Relaxed point defects in Si19Te8 (R3c)

Each is one defect in a periodic cell, named by the atoms that it adds and removes. Nearby atoms may have rearranged, and its site needn't be the most stable one. Unless it was free, the lattice is the bulk crystal's, which may come from another functional.

P in place of one Te atom (PSi38Te15, charge -1), relaxed in r2SCAN:
54
Lattice="-7.4274 4.2882 6.1393 -7.4274 -4.2882 -6.1393 0 -8.5764 6.1393" pbc="T T T"
Si -7.426 -4.299 -6.13
Te -7.427 -4.294 -3.542
Si -6.636 -7.447 -2.206
Si -10.559 -3.411 -2.205
Si -5.107 -2.015 -2.183
Si -8.318 -6.318 -0.891
Si -5.255 -4.054 -0.885
Si -8.74 -2.511 -0.892
Si -12.844 -1.193 -0.471
Si -2.034 -1.156 -0.458
Si -7.394 -10.533 -0.448
P -7.431 -4.301 -0.096
Te -5.701 -7.553 1.12
Si -9.314 -7.328 1.072
Si -3.88 -4.404 1.079
Si -9.122 -1.15 1.082
Te -11.1 -4.153 1.159
Te -5.458 -1.097 1.2
Si -7.995 -9.294 1.517
Si -2.772 -2.32 1.521
Si -11.477 -1.167 1.513
Si -9.447 -5.498 2.593
Si -5.382 -5.439 2.601
Si -7.468 -1.943 2.61
Si -7.433 -4.296 2.955
Si -7.345 -9.958 3.7
Si -12.401 -1.505 3.669
Si -2.557 -1.388 3.703
Si -3.596 -8.733 4.179
Te -11.222 -8.409 4.213
Si -13.169 -5.374 4.185
Te -1.97 -5.447 4.239
Te -9.118 1.042 4.179
Si -5.488 1.222 4.172
Te -7.331 -7.501 4.549
Te -10.242 -2.731 4.53
Si -4.599 -6.596 4.569
Si -10.819 -5.464 4.575
Te -4.685 -2.641 4.554
Si -6.85 -0.715 4.576
Te -7.431 -4.293 5.613
Si -9.895 -5.813 6.71
Si -4.849 -5.678 6.736
Si -7.52 -1.377 6.734
Si -8.256 -7.503 6.951
Si -4.234 -3.409 6.967
Si -9.781 -1.966 6.985
Te -12.04 -7.044 7.626
Te -2.721 -6.913 7.646
Te -7.543 1.08 7.642
Si -6.415 -6.623 8.209
Si -9.876 -4.017 8.234
Si -5.932 -2.271 8.222
Te -7.427 -4.314 9.122

P in place of one Te atom (PSi38Te15, charge +1), loosely relaxed in r2SCAN:
54
Lattice="-7.4274 4.2882 6.1393 -7.4274 -4.2882 -6.1393 0 -8.5764 6.1393" pbc="T T T"
Te -7.47 -4.314 -3.535
Si -6.626 -7.483 -2.164
Si -10.6 -3.393 -2.163
Si -5.161 -2.001 -2.104
Si -8.325 -6.386 -0.846
Si -5.227 -4.069 -0.847
Si -8.795 -2.476 -0.843
Si -2.064 -1.201 -0.459
Si -7.436 -10.545 -0.425
Si -12.859 -1.222 -0.444
P -7.442 -4.318 -0.072
Te -5.649 -7.627 1.133
Si -9.324 -7.355 1.125
Si -3.861 -4.434 1.11
Si -9.151 -1.107 1.105
Te -11.144 -4.177 1.179
Te -5.427 -1.046 1.194
Si -2.845 -2.306 1.519
Si -11.492 -1.3 1.548
Si -8.065 -9.353 1.56
Si -7.41 -4.285 2.363
Si -9.43 -5.501 2.608
Si -5.385 -5.507 2.565
Si -7.454 -1.908 2.574
Si -2.238 -1.227 3.54
Si -12.358 -1.569 3.749
Si -7.395 -9.901 3.769
Si -3.624 -8.734 4.208
Si -13.174 -5.394 4.24
Te -9.185 0.994 4.162
Si -5.531 1.22 4.179
Te -11.218 -8.433 4.265
Te -2.004 -5.412 4.275
Te -7.391 -7.43 4.561
Si -4.602 -6.582 4.593
Si -10.806 -5.466 4.602
Te -10.18 -2.767 4.564
Si -6.993 -0.629 4.585
Te -4.791 -2.653 4.737
Te -7.05 -4.09 5.41
Si -10.073 -5.883 6.806
Si -4.856 -5.68 6.768
Si -7.518 -1.378 6.765
Si -8.299 -7.455 6.971
Si -9.768 -1.977 7.023
Si -4.229 -3.444 7.123
Te -12.121 -7.108 7.695
Te -2.744 -6.917 7.675
Te -7.544 1.058 7.678
Si -6.444 -6.594 8.225
Si -9.945 -4.023 8.25
Si -5.951 -2.266 8.279
Te -7.467 -4.313 9.137
Si -7.464 -4.326 12.21

P in place of one Te atom (PSi38Te15, atomic moments summing to 0.5 μB), loosely relaxed in r2SCAN:
54
Lattice="-7.4274 4.2882 6.1393 -7.4274 -4.2882 -6.1393 0 -8.5764 6.1393" pbc="T T T"
Si -7.408 -4.363 -5.88
P -7.431 -4.371 -3.555
Si -9.424 -5.468 -2.79
Si -5.47 -5.546 -2.73
Si -6.58 -7.551 -2.231
Si -10.553 -3.445 -2.214
Si -5.078 -1.944 -2.192
Si -8.64 -7.037 -1.188
Si -5.053 -4.009 -0.986
Si -8.906 -2.265 -0.956
Si -2.013 -1.147 -0.46
Si -7.281 -10.585 -0.364
Si -12.841 -1.244 -0.448
Te -7.474 -4.334 -0.116
Te -5.655 -7.565 1.094
Si -9.345 -7.371 1.088
Si -3.825 -4.413 1.063
Te -11.122 -4.167 1.138
Si -9.156 -1.093 1.134
Te -5.451 -1.047 1.155
Si -7.878 -9.228 1.521
Si -3.021 -2.177 1.455
Si -11.49 -1.493 1.514
Si -9.412 -5.477 2.583
Si -5.372 -5.444 2.566
Si -7.458 -1.93 2.608
Si -7.404 -4.272 2.915
Si -7.334 -9.935 3.694
Si -3.563 -8.669 4.175
Si -13.082 -5.441 4.198
Te -9.117 1.048 4.168
Si -5.489 1.193 4.167
Te -11.199 -8.463 4.27
Te -1.891 -5.353 4.34
Te -10.269 -2.688 4.512
Te -7.368 -7.469 4.564
Si -4.786 -6.643 4.581
Si -10.741 -5.308 4.578
Te -4.689 -2.654 4.631
Si -6.812 -0.744 4.582
Te -7.254 -4.211 5.532
Si -7.467 -1.362 6.747
Si -10.018 -5.822 6.76
Si -4.804 -5.75 6.768
Si -9.724 -1.96 6.922
Si -8.303 -7.441 7.016
Si -4.249 -3.485 7.028
Te -12.096 -7.047 7.633
Te -7.509 1.04 7.617
Te -2.666 -6.925 7.657
Si -6.421 -6.601 8.233
Si -9.893 -3.978 8.212
Si -5.929 -2.32 8.253
Te -7.436 -4.317 9.142

Co in place of one Si atom (CoSi37Te16, charge -1), loosely relaxed in r2SCAN:
54
Lattice="-7.4274 4.2882 6.1393 -7.4274 -4.2882 -6.1393 0 -8.5764 6.1393" pbc="T T T"
Te -7.362 -4.226 -3.533
Si -6.64 -7.466 -2.271
Si -10.612 -3.531 -2.318
Si -5.045 -1.969 -2.104
Si -8.535 -6.624 -1.098
Si -8.932 -2.359 -1.034
Si -4.824 -4.034 -0.945
Si -7.326 -10.465 -0.455
Si -12.85 -1.223 -0.462
Te -7.466 -4.371 -0.126
Si -7.389 -12.782 -0.004
Si -2.232 -0.574 -0.008
Te -5.668 -7.56 1.102
Si -9.351 -7.365 1.052
Si -9.103 -1.178 1.07
Te -5.216 -1.245 1.137
Si -3.792 -4.377 1.192
Te -11.191 -4.199 1.168
Co -2.75 -2.359 1.254
Si -7.792 -9.154 1.486
Si -11.47 -1.197 1.517
Si -7.372 -2.024 2.544
Si -9.476 -5.507 2.57
Si -5.399 -5.438 2.596
Si -7.453 -4.349 3.032
Si -2.54 -1.494 3.316
Si -7.32 -10.076 3.615
Si -12.392 -1.517 3.653
Si -3.587 -8.639 4.23
Te -11.187 -8.46 4.239
Si -13.132 -5.353 4.157
Si -5.516 1.172 4.169
Te -1.935 -5.408 4.292
Te -10.229 -2.759 4.539
Te -4.656 -2.677 4.538
Te -7.351 -7.569 4.562
Si -4.828 -6.654 4.557
Si -10.795 -5.438 4.579
Si -6.647 -0.921 4.574
Te -9.551 1.135 4.837
Te -7.431 -4.333 5.644
Si -9.877 -5.798 6.728
Si -4.968 -5.687 6.701
Si -7.54 -1.287 6.733
Si -8.272 -7.519 6.951
Si -4.274 -3.447 6.983
Si -9.785 -1.971 7
Te -2.763 -6.883 7.595
Te -7.69 1.166 7.59
Te -11.951 -7.06 7.69
Si -5.916 -2.197 8.189
Si -6.469 -6.584 8.263
Si -9.88 -4.003 8.27
Te -7.438 -4.293 9.164

Co in place of one Si atom (CoSi37Te16, charge +1), relaxed in r2SCAN:
54
Lattice="-7.4274 4.2882 6.1393 -7.4274 -4.2882 -6.1393 0 -8.5764 6.1393" pbc="T T T"
Te -7.449 -4.318 -3.486
Si -6.521 -7.485 -2.208
Si -5.069 -1.956 -2.2
Si -10.565 -3.506 -2.092
Si -8.59 -7.087 -1.126
Si -5.066 -3.982 -0.904
Si -8.892 -2.246 -0.933
Si -7.275 -10.45 -0.411
Si -12.895 -1.213 -0.425
Te -7.469 -4.293 -0.053
Si -7.431 -12.771 0.031
Si -2.307 -0.451 0.004
Te -5.629 -7.547 1.064
Si -9.345 -7.399 1.114
Si -3.791 -4.408 1.087
Te -11.063 -4.112 1.125
Si -9.166 -0.991 1.155
Te -5.983 -0.734 1.174
Si -7.732 -9.123 1.519
Si -2.51 -2.387 1.482
Si -11.516 -1.103 1.518
Si -9.447 -5.509 2.563
Si -5.385 -5.417 2.59
Si -7.729 -1.982 2.752
Si -7.434 -4.312 2.951
Te -8.874 1.095 3.334
Si -7.325 -9.93 3.691
Si -12.389 -1.458 3.671
Si -2.499 -1.459 3.651
Si -3.609 -8.653 4.162
Te -11.236 -8.495 4.18
Si -13.053 -5.394 4.164
Te -1.888 -5.305 4.318
Si -5.471 1.168 4.268
Si -4.993 -6.739 4.535
Te -10.229 -2.747 4.545
Te -7.506 -7.502 4.557
Si -10.727 -5.602 4.596
Te -4.697 -2.713 4.555
Si -6.678 -0.901 4.581
Te -7.412 -4.348 5.641
Si -5.106 -5.702 6.67
Si -7.489 -1.378 6.733
Si -9.72 -6.015 6.752
Co -8.051 -7.578 7.024
Si -4.261 -3.516 7.016
Si -9.731 -2 6.976
Te -12.051 -7.003 7.607
Te -7.43 1.114 7.559
Te -2.862 -6.957 7.678
Si -9.816 -4.091 8.221
Si -5.924 -2.284 8.239
Si -6.45 -6.675 8.396
Te -7.41 -4.228 9.215

Co in place of one Si atom (CoSi37Te16, charge +3), relaxed in r2SCAN:
54
Lattice="-7.4274 4.2882 6.1393 -7.4274 -4.2882 -6.1393 0 -8.5764 6.1393" pbc="T T T"
Te -7.5 -4.278 -3.578
Si -5.138 -1.971 -2.264
Si -6.499 -7.459 -2.172
Si -10.685 -3.389 -2.235
Si -8.361 -6.566 -0.97
Si -9 -2.243 -0.977
Si -4.956 -3.964 -0.895
Si -2.082 -1.018 -0.652
Si -7.384 -10.462 -0.514
Si -12.944 -1.176 -0.471
Te -7.443 -4.219 -0.02
Si -9.357 -7.403 1.022
Te -5.683 -7.543 1.064
Si -9.262 -1.104 1.128
Si -3.871 -4.463 1.23
Te -11.238 -4.26 1.162
Te -3.705 -1.598 1.304
Si -7.855 -9.183 1.457
Si -11.608 -0.982 1.498
Si -9.529 -5.607 2.572
Si -5.512 -5.439 2.637
Co -2.573 -3.316 2.84
Si -7.57 -4.36 3.086
Si -8.23 -2.078 3.058
Si -7.404 -9.99 3.638
Si -2.299 -1.196 3.569
Si -12.373 -1.436 3.666
Si -3.694 -8.642 4.052
Si -13.112 -5.404 4.14
Te -11.205 -8.532 4.181
Te -9.319 1.032 4.191
Si -5.603 1.238 4.161
Te -2.095 -5.421 4.277
Te -4.659 -2.763 4.376
Si -10.846 -5.921 4.539
Te -10.276 -2.758 4.549
Te -7.387 -7.577 4.634
Si -4.89 -6.661 4.602
Si -7.181 -0.512 4.563
Te -7.495 -4.315 5.688
Si -0.077 -8.513 6.071
Si -9.788 -5.749 6.627
Si -7.482 -1.312 6.741
Si -4.942 -5.695 6.752
Si -4.237 -3.473 6.807
Si -9.729 -1.935 6.982
Si -8.297 -7.507 7.078
Te -12.093 -6.957 7.575
Te -2.789 -6.827 7.631
Te -7.766 1.048 7.803
Si -5.607 -1.911 7.997
Si -9.92 -3.983 8.176
Si -6.54 -6.428 8.3
Te -7.489 -4.178 9.122

Co in place of one Si atom (CoSi37Te16, charge -3), loosely relaxed in r2SCAN:
54
Lattice="-7.4274 4.2882 6.1393 -7.4274 -4.2882 -6.1393 0 -8.5764 6.1393" pbc="T T T"
Te -7.374 -4.208 -3.539
Si -6.68 -7.475 -2.326
Si -10.605 -3.553 -2.261
Si -5.045 -1.981 -2.08
Si -8.502 -6.602 -1.057
Si -9.019 -2.186 -1.08
Si -4.994 -4.074 -0.895
Si -7.306 -10.474 -0.46
Si -12.887 -1.23 -0.435
Te -7.486 -4.31 -0.115
Si -7.437 -12.799 -0.016
Si -2.266 -0.722 0.037
Te -5.643 -7.534 1.099
Si -9.317 -7.381 1.062
Si -3.762 -4.313 1.146
Te -5.237 -1.282 1.138
Si -9.13 -1.157 1.101
Te -11.149 -4.219 1.193
Co -2.847 -2.322 1.44
Si -7.72 -9.137 1.478
Si -11.502 -1.136 1.533
Si -9.423 -5.549 2.608
Si -5.346 -5.392 2.603
Si -7.38 -2.013 2.554
Si -7.423 -4.341 3.062
Si -2.591 -1.516 3.457
Si -7.297 -9.978 3.638
Si -12.431 -1.526 3.652
Te -9.175 1.001 3.989
Si -13.12 -5.356 4.132
Si -3.565 -8.653 4.25
Si -5.508 1.196 4.175
Te -11.153 -8.512 4.278
Te -1.882 -5.379 4.316
Si -4.923 -6.716 4.544
Te -10.253 -2.772 4.544
Te -4.675 -2.688 4.54
Si -7.067 -0.611 4.484
Te -7.36 -7.563 4.63
Si -10.774 -5.465 4.595
Te -7.445 -4.316 5.663
Si -4.873 -5.728 6.694
Si -7.569 -1.279 6.708
Si -9.856 -5.766 6.764
Si -4.241 -3.465 6.924
Si -9.809 -1.953 7
Si -8.442 -7.484 7.531
Te -2.73 -6.938 7.607
Te -7.85 1.2 7.561
Te -12.02 -7.013 7.671
Si -5.867 -2.153 8.127
Si -6.394 -6.537 8.264
Si -9.892 -3.967 8.283
Te -7.404 -4.232 9.142

Co in place of one Si atom (CoSi37Te16, charge -2, atomic moments summing to 0.7 μB), loosely relaxed in r2SCAN:
54
Lattice="-7.4274 4.2882 6.1393 -7.4274 -4.2882 -6.1393 0 -8.5764 6.1393" pbc="T T T"
Te -7.349 -4.218 -3.569
Si -6.455 -7.47 -2.301
Si -5.015 -1.952 -2.257
Si -10.605 -3.496 -2.177
Si -8.479 -6.901 -1.131
Si -4.998 -3.973 -0.95
Si -8.881 -2.297 -0.975
Si -7.29 -10.467 -0.499
Si -12.846 -1.209 -0.42
Si -2.067 -1.036 -0.373
Te -7.441 -4.343 -0.098
Si -9.308 -7.418 1.048
Te -5.693 -7.48 1.109
Si -3.86 -4.403 1.136
Si -9.119 -1.037 1.084
Te -11.176 -4.279 1.182
Te -5.531 -1.109 1.246
Si -7.772 -9.181 1.473
Si -3.038 -2.193 1.507
Si -11.449 -0.916 1.506
Si -9.489 -5.6 2.565
Si -5.436 -5.364 2.683
Si -7.61 -1.953 2.701
Si -7.547 -4.322 3.105
Si -7.29 -10.026 3.619
Si -12.265 -1.452 3.652
Si -2.656 -1.498 3.712
Te -11.164 -8.592 4.1
Si -13.019 -5.415 4.128
Si -3.551 -8.65 4.173
Si -5.528 1.208 4.197
Te -1.882 -5.257 4.3
Te -9.175 1.082 4.256
Te -7.317 -7.572 4.579
Si -4.842 -6.69 4.608
Si -10.732 -6.001 4.592
Te -10.217 -2.708 4.589
Te -4.76 -2.741 4.574
Si -7.076 -0.594 4.601
Te -7.652 -4.415 5.736
Si -14.815 -8.515 6.11
Co -9.837 -5.614 6.591
Si -4.82 -5.813 6.806
Si -7.522 -1.301 6.787
Si -8.456 -7.286 6.993
Si -4.23 -3.537 6.963
Si -9.76 -1.961 7.086
Te -11.846 -6.802 7.483
Te -7.476 1.153 7.619
Te -2.707 -7.034 7.651
Si -5.811 -2.178 8.139
Si -9.797 -4.118 8.231
Si -6.475 -6.62 8.253
Te -7.35 -4.248 9.173

Co in place of one Si atom (CoSi37Te16, atomic moments summing to 0.6 μB), relaxed in r2SCAN:
54
Lattice="-7.4274 4.2882 6.1393 -7.4274 -4.2882 -6.1393 0 -8.5764 6.1393" pbc="T T T"
Te -7.419 -4.3 -3.525
Si -6.529 -7.493 -2.235
Si -10.6 -3.526 -2.186
Si -5.083 -1.962 -2.171
Si -8.518 -6.928 -1.082
Si -8.938 -2.294 -0.975
Si -5.065 -4.013 -0.919
Si -7.27 -10.445 -0.427
Si -12.893 -1.233 -0.45
Te -7.485 -4.346 -0.084
Si -7.406 -12.772 0.006
Si -2.272 -0.487 -0.02
Te -5.62 -7.536 1.099
Si -9.318 -7.402 1.115
Si -3.797 -4.418 1.089
Si -9.206 -1.058 1.093
Te -11.098 -4.212 1.163
Te -5.962 -0.772 1.165
Si -7.712 -9.127 1.522
Si -2.497 -2.399 1.485
Si -11.533 -1.09 1.504
Si -9.433 -5.545 2.612
Si -5.369 -5.39 2.644
Si -7.695 -2.022 2.647
Si -7.437 -4.326 3.022
Te -8.958 0.991 3.563
Si -7.337 -9.921 3.712
Si -12.379 -1.486 3.655
Si -2.588 -1.511 3.67
Si -3.61 -8.657 4.179
Te -11.234 -8.506 4.187
Si -13.037 -5.398 4.161
Si -5.504 1.198 4.182
Te -1.87 -5.28 4.347
Te -4.723 -2.715 4.505
Si -7.008 -0.665 4.463
Si -4.979 -6.734 4.574
Si -10.706 -5.575 4.649
Te -10.243 -2.784 4.562
Te -7.5 -7.513 4.694
Te -7.401 -4.279 5.652
Si -7.496 -1.413 6.649
Si -4.976 -5.699 6.701
Si -9.674 -6.037 6.802
Si -4.217 -3.484 6.92
Si -9.736 -2.011 6.993
Co -8.075 -7.645 7.177
Te -12.026 -7.006 7.632
Te -2.787 -6.96 7.645
Te -7.435 1.095 7.553
Si -9.803 -4.089 8.245
Si -5.833 -2.192 8.154
Si -6.477 -6.532 8.318
Te -7.38 -4.169 9.185

Co in place of one Si atom (CoSi37Te16, charge +2, atomic moments summing to 1.1 μB), loosely relaxed in r2SCAN:
54
Lattice="-7.4274 4.2882 6.1393 -7.4274 -4.2882 -6.1393 0 -8.5764 6.1393" pbc="T T T"
Te -7.52 -4.266 -3.572
Si -5.157 -1.925 -2.304
Si -6.516 -7.414 -2.192
Si -10.677 -3.384 -2.233
Si -4.589 -3.87 -1.029
Si -8.364 -6.497 -0.949
Si -8.969 -2.318 -0.932
Si -2.186 -0.984 -0.654
Si -7.425 -10.482 -0.492
Si -13.006 -1.245 -0.431
Te -7.398 -4.225 -0.029
Si -9.384 -7.391 1.016
Te -5.716 -7.551 1.072
Si -9.255 -1.114 1.136
Si -3.868 -4.434 1.202
Te -11.268 -4.265 1.196
Te -3.81 -1.546 1.28
Si -7.945 -9.216 1.478
Si -11.609 -0.999 1.494
Si -9.558 -5.621 2.581
Si -5.53 -5.442 2.587
Co -2.52 -3.305 2.712
Si -7.598 -4.376 3.027
Si -8.214 -2.086 3.069
Si -2.309 -1.206 3.541
Si -7.434 -10 3.657
Si -12.334 -1.422 3.673
Si -3.736 -8.6 4.016
Te -11.262 -8.543 4.212
Si -13.147 -5.368 4.191
Te -2.098 -5.438 4.232
Si -5.605 1.192 4.159
Te -9.403 1.026 4.336
Si -10.882 -5.946 4.547
Te -4.699 -2.69 4.486
Te -7.384 -7.578 4.631
Si -4.846 -6.596 4.572
Te -10.252 -2.744 4.565
Si -6.71 -0.914 4.56
Te -7.52 -4.348 5.672
Si -0.133 -8.544 6.073
Si -9.801 -5.748 6.619
Si -4.991 -5.678 6.746
Si -7.456 -1.249 6.755
Si -4.29 -3.453 6.91
Si -8.314 -7.519 7.043
Si -9.7 -1.895 7.003
Te -12.12 -6.958 7.55
Te -2.809 -6.782 7.64
Te -7.594 1.143 7.692
Si -5.653 -1.896 8.073
Si -9.929 -3.969 8.162
Si -6.566 -6.465 8.306
Te -7.519 -4.217 9.142

Ti in place of one Si atom (Si37Te16Ti), loosely relaxed in r2SCAN:
54
Lattice="-7.4274 4.2882 6.1393 -7.4274 -4.2882 -6.1393 0 -8.5764 6.1393" pbc="T T T"
Te -7.371 -4.295 -3.557
Si -6.455 -7.531 -2.328
Si -5.068 -1.969 -2.237
Si -10.542 -3.508 -2.024
Si -8.507 -7.098 -1.17
Si -5.017 -3.992 -0.939
Si -8.817 -2.313 -0.907
Si -7.294 -10.524 -0.467
Si -2.025 -1.118 -0.476
Si -12.833 -1.212 -0.402
Te -7.427 -4.375 -0.084
Si -9.305 -7.429 1.057
Si -3.83 -4.303 1.109
Te -11.068 -4.15 1.087
Si -9.078 -1.054 1.12
Te -5.634 -7.405 1.207
Te -5.455 -1.04 1.194
Si -8.174 -9.502 1.524
Si -3.02 -2.126 1.471
Si -11.416 -1.048 1.541
Si -3.274 -8.019 2.054
Si -9.458 -5.543 2.5
Si -5.319 -5.25 2.726
Si -7.466 -1.926 2.655
Si -7.46 -4.285 2.954
Si -7.322 -9.987 3.657
Si -12.27 -1.52 3.699
Si -2.474 -1.445 3.654
Te -11.15 -8.585 4.138
Si -13.09 -5.479 4.093
Te -9.131 1.035 4.206
Si -5.461 1.205 4.231
Si -3.674 -8.63 4.287
Te -1.873 -5.321 4.287
Si -10.818 -6.001 4.441
Te -4.66 -2.646 4.55
Te -7.39 -7.528 4.552
Te -10.181 -2.783 4.649
Si -6.912 -0.66 4.616
Si -4.923 -6.649 4.68
Te -7.338 -4.274 5.603
Si -14.832 -8.568 6.129
Ti -9.662 -5.255 6.576
Si -4.817 -5.713 6.817
Si -7.488 -1.333 6.792
Si -8.269 -7.397 7.024
Si -4.241 -3.446 6.963
Si -9.768 -1.838 7.051
Te -11.815 -6.911 7.6
Te -7.45 1.113 7.604
Te -2.726 -7.006 7.703
Si -6.02 -2.443 8.233
Si -6.388 -6.623 8.29
Te -7.6 -4.398 9.025

Ti in place of one Si atom (Si37Te16Ti, charge +2), relaxed in r2SCAN:
54
Lattice="-7.4274 4.2882 6.1393 -7.4274 -4.2882 -6.1393 0 -8.5764 6.1393" pbc="T T T"
Te -7.437 -4.264 -3.57
Si -6.501 -7.468 -2.182
Si -10.635 -3.455 -2.189
Si -5.151 -1.909 -2.211
Si -8.421 -6.624 -0.989
Si -5.008 -3.94 -0.968
Si -8.934 -2.343 -0.961
Si -7.393 -10.497 -0.465
Si -12.892 -1.178 -0.47
Si -2.067 -1.058 -0.534
Te -7.427 -4.328 -0.051
Si -7.55 0.471 0.792
Si -9.345 -7.368 1.102
Si -3.814 -4.318 1.07
Si -9.263 -1.232 1.139
Te -5.596 -7.509 1.192
Te -11.058 -4.149 1.216
Te -5.741 -1.192 1.264
Si -8.271 -9.477 1.509
Si -2.469 -2.38 1.456
Si -11.57 -0.961 1.505
Si -5.337 -5.318 2.642
Si -9.514 -5.595 2.686
Si -7.93 -2.081 2.938
Si -7.503 -4.406 3.1
Si -7.424 -9.973 3.642
Si -2.519 -1.393 3.619
Si -12.323 -1.447 3.663
Te -9.198 1.238 3.975
Si -3.683 -8.599 4.195
Te -11.189 -8.497 4.195
Te -1.959 -5.347 4.204
Si -5.548 1.197 4.213
Si -13.052 -5.41 4.251
Te -7.395 -7.5 4.501
Te -10.213 -2.716 4.526
Te -4.699 -2.636 4.545
Si -4.425 -6.391 4.581
Si -6.723 -0.874 4.622
Si -10.704 -5.847 4.797
Te -7.492 -4.387 5.734
Si -0.027 -8.541 6.101
Si -4.906 -5.583 6.742
Si -7.51 -1.354 6.794
Si -4.26 -3.348 6.997
Si -9.785 -1.891 6.963
Ti -9.254 -5.991 7.216
Te -2.829 -6.963 7.635
Te -11.937 -6.887 7.593
Te -7.402 1.103 7.627
Si -10.545 -3.905 8.023
Si -6.404 -6.463 8.314
Si -5.961 -2.289 8.293
Te -7.568 -4.314 9.08

Ti in place of one Si atom (Si37Te16Ti, charge -2, atomic moments summing to 1.2 μB), relaxed in r2SCAN:
54
Lattice="-7.4274 4.2882 6.1393 -7.4274 -4.2882 -6.1393 0 -8.5764 6.1393" pbc="T T T"
Te -7.391 -4.299 -3.568
Si -6.443 -7.519 -2.339
Si -5.073 -1.955 -2.259
Si -10.528 -3.515 -1.988
Si -8.511 -7.117 -1.19
Si -5.008 -3.97 -0.962
Si -8.8 -2.305 -0.904
Si -7.26 -10.518 -0.469
Si -2.05 -1.091 -0.494
Si -12.832 -1.198 -0.41
Te -7.413 -4.362 -0.104
Si -9.299 -7.424 1.049
Te -11.034 -4.187 1.049
Si -3.827 -4.299 1.086
Si -9.096 -1.099 1.149
Te -5.682 -7.4 1.222
Te -5.465 -1.035 1.215
Si -8.162 -9.49 1.516
Si -3.036 -2.114 1.459
Si -11.442 -0.949 1.538
Si -3.268 -8.071 1.983
Si -9.458 -5.559 2.51
Si -5.332 -5.266 2.699
Si -7.487 -1.953 2.68
Si -7.458 -4.299 2.974
Si -2.465 -1.441 3.642
Si -7.321 -9.941 3.665
Si -12.253 -1.502 3.687
Te -11.192 -8.563 4.099
Si -13.063 -5.467 4.079
Te -9.14 1.025 4.241
Si -5.438 1.203 4.247
Si -3.697 -8.612 4.251
Te -1.875 -5.333 4.282
Si -10.788 -5.952 4.491
Te -7.433 -7.519 4.618
Te -10.182 -2.751 4.616
Te -4.654 -2.63 4.55
Si -6.863 -0.7 4.626
Si -4.961 -6.649 4.668
Te -7.324 -4.245 5.589
Ti -9.57 -5.375 6.636
Si -4.836 -5.702 6.801
Si -7.504 -1.359 6.788
Si -4.244 -3.436 6.978
Si -9.796 -1.857 7.055
Si -8.294 -7.456 7.175
Te -11.808 -6.882 7.554
Te -7.445 1.102 7.594
Te -2.727 -6.988 7.705
Si -6.027 -2.445 8.242
Si -6.361 -6.652 8.309
Te -7.594 -4.416 9.018
Si -7.413 -4.275 12.25

Ti in place of one Si atom (Si37Te16Ti, charge -4), loosely relaxed in r2SCAN:
54
Lattice="-7.4274 4.2882 6.1393 -7.4274 -4.2882 -6.1393 0 -8.5764 6.1393" pbc="T T T"
Te -7.357 -4.226 -3.524
Si -6.528 -7.352 -2.186
Si -10.618 -3.577 -2.243
Si -5.156 -1.867 -1.879
Si -8.47 -6.502 -1.054
Si -8.947 -2.407 -0.96
Si -4.275 -3.819 -0.891
Si -7.347 -10.455 -0.469
Si -12.906 -1.24 -0.404
Te -7.356 -4.315 -0.088
Si -2.281 -0.425 -0.086
Si -7.415 -12.75 -0.004
Si -9.335 -7.38 1.011
Ti -2.774 -2.614 0.975
Te -5.315 -1.233 0.982
Te -5.7 -7.684 1.149
Si -9.156 -1.169 1.092
Te -11.144 -4.224 1.168
Si -3.812 -4.722 1.42
Si -7.865 -9.205 1.478
Si -11.49 -1.031 1.56
Si -7.43 -1.988 2.527
Si -9.476 -5.556 2.558
Si -5.528 -5.594 2.63
Si -7.489 -4.324 2.993
Si -2.579 -1.534 3.403
Si -7.386 -10.051 3.644
Si -12.215 -1.4 3.794
Si -3.613 -8.628 4.17
Te -11.224 -8.47 4.218
Te -1.969 -5.41 4.221
Si -13.124 -5.321 4.157
Si -5.533 1.17 4.161
Te -9.112 1.083 4.418
Si -10.811 -5.684 4.546
Te -4.675 -2.673 4.495
Si -7.019 -0.675 4.505
Te -7.365 -7.563 4.566
Si -4.653 -6.583 4.571
Te -10.191 -2.822 4.561
Te -7.412 -4.335 5.645
Si -9.902 -5.879 6.721
Si -4.981 -5.662 6.7
Si -7.484 -1.364 6.734
Si -4.245 -3.428 6.903
Si -8.266 -7.54 6.969
Si -9.737 -2.071 7.033
Te -2.775 -6.846 7.647
Te -7.464 1.109 7.616
Te -12.029 -6.996 7.699
Si -5.823 -2.181 8.177
Si -6.493 -6.575 8.277
Si -9.848 -4.096 8.256
Te -7.402 -4.264 9.151

Ti in place of one Si atom (Si37Te16Ti, charge -3, atomic moments summing to 0.8 μB), relaxed in r2SCAN:
54
Lattice="-7.4274 4.2882 6.1393 -7.4274 -4.2882 -6.1393 0 -8.5764 6.1393" pbc="T T T"
Te -7.355 -4.234 -3.545
Si -6.564 -7.389 -2.258
Si -10.598 -3.606 -2.255
Si -5.028 -1.935 -2.25
Si -8.508 -6.609 -1.106
Si -8.919 -2.384 -1.01
Si -4.556 -3.801 -0.874
Si -7.247 -10.444 -0.459
Si -12.887 -1.267 -0.427
Te -7.355 -4.326 -0.102
Si -2.257 -0.376 -0.058
Ti -2.978 -2.586 0.889
Si -9.326 -7.389 1.017
Te -5.662 -7.598 1.107
Si -9.168 -1.188 1.087
Te -5.484 -1.149 1.143
Te -11.172 -4.243 1.172
Si -7.78 -9.167 1.447
Si -11.512 -1.06 1.546
Si -3.518 -4.7 1.873
Si -9.439 -5.534 2.554
Si -7.477 -1.984 2.589
Si -5.456 -5.571 2.682
Si -7.446 -4.328 2.99
Si -2.621 -1.576 3.384
Si -7.322 -10.092 3.593
Si -12.337 -1.361 3.743
Si -3.578 -8.613 4.156
Te -11.194 -8.504 4.242
Te -1.911 -5.371 4.215
Si -13.08 -5.309 4.167
Si -5.5 1.145 4.19
Te -9.256 0.988 4.391
Te -4.709 -2.677 4.522
Te -7.456 -7.601 4.572
Si -4.972 -6.768 4.61
Si -10.747 -5.42 4.564
Te -10.218 -2.732 4.584
Si -6.998 -0.703 4.562
Te -7.412 -4.34 5.641
Si -14.81 -8.45 6.09
Si -9.836 -5.824 6.71
Si -4.971 -5.706 6.697
Si -7.468 -1.326 6.778
Si -4.237 -3.465 6.909
Si -8.278 -7.549 7.011
Si -9.682 -2.081 7.086
Te -12.017 -6.988 7.573
Te -2.756 -6.841 7.638
Te -7.547 1.148 7.579
Si -5.776 -2.15 8.18
Si -6.436 -6.64 8.269
Si -9.763 -4.09 8.281
Te -7.349 -4.298 9.161
